Monoclinic Ca2Si3O8 from first principles

This crystal was modelled from Sr2Ti3O8 (C2/m; itself a constructed crystal) by replacing Ti by Si, then replacing Sr by Ca.

We optimised the atoms and lattice with plane-wave HSE06 in VASP, keeping the symmetry. We then ran RPA@r2SCAN (VASP) on the result. For comparison we relaxed it with r2SCAN (VASP).

Computing times, on virtual CPUs of a shared Intel Xeon server
Method | k-points | One run
HSE06 (VASP) | 3×3×3 | 5.4 min on 16 CPUs
r2SCAN (VASP) | 5×5×6 | 3.9 min on 2 CPUs
mTASK (VASP) | 5×5×6 | 27 min on 1 CPU
RPA@r2SCAN (VASP) | n/a | 2.4 h on 16 CPUs
HSE06+BSE (VASP) | 4×4×5 | 10 min on 16 CPUs
One run is the wall time to compute the 13-atom cell from scratch, at fixed geometry with those k-points, plus any analysis of its bands, orbitals and charges, which differs between methods. Semilocal runs correct the energies, forces and stresses of HSE06 (VASP) for a coarse k-mesh, and a single run's time leaves them out. The time of a method with +BSE in its name includes its semilocal bands and screening, but not the run whose gap it borrows. The RPA's time for a cell covers about twenty starts of its program, on the primitive cell and several k-meshes, which count as one run.

A machine-learned potential finds that this structure, once disturbed, distorts and gains at least 32 meV per atom. The RPA's numerical error is about 5 meV per atom in a crystal with a clear gap and 15 in one without, or at times three times that, so it doesn't resolve smaller differences. The HSE06 k-mesh is coarse, which can put its gap about 0.05 eV off.

The crystal is monoclinic (C2/m). Its primitive cell in extended XYZ format, in Å:
13
Lattice="5.5045 -2.7906 0.056 5.5045 2.7906 0.056 -1.6148 0 4.3782" pbc="T T T"
O 0.384 0 1.747
O 9.011 0 2.743
O 3.54 0 2.39
O 5.854 0 2.1
O 5.077 -1.566 3.933
O 4.317 1.566 0.557
O 4.317 -1.566 0.557
O 5.077 1.566 3.933
Si 0 0 0
Si 4.697 -1.311 2.245
Si 4.697 1.311 2.245
Ca 1.699 0 3.673
Ca 7.696 0 0.818

Property | Method and value
Band gap (eV) | HSE06 gives 6.31, r2SCAN gives 5.09
Formation energy (eV/atom) | HSE06 gives −2.964, r2SCAN gives −3.089, RPA@r2SCAN gives −3.109
Volume per atom (Å³) | HSE06 gives 10.39, r2SCAN gives 10.43
Harmonic-mean electron mass (m_e) | r2SCAN gives 0.500

In HSE06 the gap is indirect; the conduction edge is mainly O s, Si s and Ca d. Excitons were added by the Bethe-Salpeter equation (HSE06+BSE, in VASP), on PBEsol bands moved rigidly to the gap of HSE06. The equation's k-mesh and limited bands can put its refractive index 5% off, or 10% near the absorption edge. HSE06's gap is often 1 to 3 eV too narrow in a wide-gap crystal, and about 1 eV in a thin film, which puts the excitons too low by as much, and an index up to 15% too high. In HSE06+BSE, the mean refractive index at 589 nm is 1.83.

At 0 K, the machine-learned potential MACE-MPA-0 finds no imaginary vibration in a supercell of 26 atoms.